Relaxed surfaces of AgSe (P63mc)

Miller indices refer to the conventional cell with roughly a = 4.2 Å, c = 14.2 Å. A slab's termination, or an adsorbate's site, needn't be the most stable one. Unless it was free, the lattice is the bulk crystal's, which may come from another functional.

A (10-10) slab (24 Ag and 24 Se atoms), relaxed in r2SCAN with the first 24 atoms held:
48
Lattice="8.1647 0 0 0 14.2342 0 0 0 25.0062" pbc="T T F"
Ag 2.041 0.018 10.735
Ag 6.124 0.018 10.735
Se 2.041 2.569 10.735
Se 6.124 2.569 10.735
Ag 2.041 7.135 10.735
Ag 6.124 7.135 10.735
Se 2.041 9.686 10.735
Se 6.124 9.686 10.735
Ag 0 3.568 11.914
Ag 4.082 3.568 11.914
Se 0 6.125 11.914
Se 4.082 6.125 11.914
Ag 2.041 10.685 13.092
Ag 6.124 10.685 13.092
Se 2.041 13.242 13.092
Se 6.124 13.242 13.092
Ag 0 0.018 14.271
Ag 4.082 0.018 14.271
Se 0 2.569 14.271
Se 4.082 2.569 14.271
Ag 0 7.135 14.271
Ag 4.082 7.135 14.271
Se 0 9.686 14.271
Se 4.082 9.686 14.271
Se 4.808 12.263 7.77
Se 7.448 12.343 7.77
Se 1.73 6.695 7.944
Se 6.402 6.682 7.926
Ag 4.072 7.058 8.77
Se 8.075 0.004 8.915
Se 4.149 14.124 8.931
Ag 8.139 8.216 9.143
Ag 1.499 4.59 9.323
Ag 6.614 4.585 9.313
Ag 4.022 10.53 9.461
Ag 0.098 10.966 9.742
Ag 6.22 3.845 15.274
Ag 1.979 3.398 15.554
Ag 4.597 11.714 15.671
Ag 7.661 11.691 15.715
Ag 6.098 1.096 15.862
Se 2.112 7.008 16.066
Se 6.036 7.08 16.096
Ag 2.038 14.184 16.251
Se 4.37 13.793 17.082
Se 7.86 13.82 17.063
Se 2.755 5.143 17.233
Se 5.386 5.206 17.258

A (10-13) slab (32 Ag and 32 Se atoms), relaxed in r2SCAN with the first 24 atoms held:
64
Lattice="8.1647 0 0 2.0412 17.7511 0 0 0 25.7398" pbc="T T F"
Ag 4.082 2.935 11.342
Ag 8.165 2.935 11.342
Ag 4.082 7.204 11.584
Ag 8.165 7.204 11.584
Se 2.041 1.43 11.69
Se 6.124 1.43 11.69
Ag 4.082 11.459 11.815
Ag 8.165 11.459 11.815
Se 4.082 4.985 12.87
Se 8.165 4.985 12.87
Ag 2.041 15.023 13.001
Ag 6.124 15.023 13.001
Se 4.082 9.249 13.108
Se 8.165 9.249 13.108
Se 4.082 13.509 13.342
Se 8.165 13.509 13.342
Ag 2.041 0.823 14.177
Ag 6.124 0.823 14.177
Ag 2.041 5.091 14.419
Ag 6.124 5.091 14.419
Se 2.041 17.068 14.525
Se 6.124 17.068 14.525
Ag 2.041 9.346 14.65
Ag 6.124 9.346 14.65
Se 8.145 12.359 7.284
Se 4.121 16.696 7.356
Se 4.144 14.436 7.489
Se 8.108 10.097 7.624
Se 8.242 15.754 7.592
Ag 4.682 0.033 8.539
Ag 7.63 0.071 8.49
Se 4.184 2.618 8.721
Se 8.095 2.65 8.705
Ag 9.67 13.815 8.833
Ag 6.64 13.899 8.805
Ag 2.061 4.024 9.428
Ag 6.125 4.237 9.385
Ag 1.511 9.17 9.625
Ag 6.653 9.298 9.757
Ag 4.083 17.478 9.839
Se 2.06 6.674 10.042
Se 6.109 6.773 10.012
Se 2.075 11.672 10.244
Se 6.093 11.809 10.298
Se 2.323 15.556 10.528
Se 5.97 15.712 10.533
Ag 8.273 16.762 10.886
Ag 8.171 2.738 14.852
Ag 8.53 15.21 15.374
Ag 7.754 12.318 15.568
Se 3.943 13.246 15.671
Se 5.868 2.919 15.843
Ag 4.081 7.655 15.807
Se 2.297 2.908 15.872
Ag 4.037 10.558 16.235
Se 1.747 6.891 16.339
Se 6.405 6.869 16.356
Ag 4.094 1.074 16.472
Ag 6.027 14.4 16.507
Ag 8.143 8.709 16.608
Se 1.526 10.777 16.764
Se 6.471 10.639 17.015
Se 7.951 15.494 17.865
Se 6.001 16.753 18.05

A (21-30) slab (32 Ag and 32 Se atoms), relaxed in r2SCAN with the first 24 atoms held:
64
Lattice="10.8008 0 0 0 14.2342 0 0 0 25.0901" pbc="T T F"
Ag 7.715 10.685 10.763
Se 7.715 13.242 10.763
Ag 10.029 0.018 11.209
Se 10.029 2.569 11.209
Ag 10.029 7.135 11.209
Se 10.029 9.686 11.209
Ag 1.543 3.568 11.654
Se 1.543 6.125 11.654
Ag 3.857 10.685 12.1
Se 3.857 13.242 12.1
Ag 6.172 0.018 12.545
Se 6.172 2.569 12.545
Ag 6.172 7.135 12.545
Se 6.172 9.686 12.545
Ag 8.486 3.568 12.99
Se 8.486 6.125 12.99
Ag 0 10.685 13.436
Se 0 13.242 13.436
Ag 2.314 0.018 13.881
Se 2.314 2.569 13.881
Ag 2.314 7.135 13.881
Se 2.314 9.686 13.881
Ag 4.629 3.568 14.327
Se 4.629 6.125 14.327
Se 10.071 9.417 7.617
Se 1.817 6.899 7.806
Se 7.852 9.818 8.148
Se 4.949 13.644 8.116
Se 10.396 7.158 8.358
Se 7.77 3.244 8.584
Ag 9.538 1.43 8.851
Se 0.319 13.604 8.89
Ag 2.735 0.028 9.113
Ag 6.676 0.962 9.114
Ag 2.528 4.883 9.257
Se 3.259 10.185 9.622
Ag 0.82 11.086 9.625
Ag 7.058 7.947 9.7
Se 3.172 2.514 9.898
Ag 5.332 11.913 9.931
Ag 5.545 3.424 10.136
Ag 3.123 7.683 10.125
Se 5.353 6.159 10.187
Ag 7.936 4.976 10.607
Ag 4.408 12.093 14.483
Se 6.991 13.276 14.904
Ag 9.221 0.566 14.965
Ag 6.798 10.541 14.954
Ag 7.012 4.796 15.159
Se 9.172 9.631 15.192
Ag 5.286 0.83 15.391
Se 9.084 3.068 15.468
Ag 0.723 3.969 15.465
Ag 9.816 12 15.833
Ag 9.609 7.145 15.977
Ag 5.668 8.079 15.976
Se 1.224 6.487 16.2
Ag 2.806 8.547 16.239
Se 4.573 10.362 16.506
Se 1.948 0.04 16.732
Se 4.491 2.701 16.942
Se 7.395 6.527 16.974
Se 10.527 14.016 17.284
Se 2.273 2.3 17.473
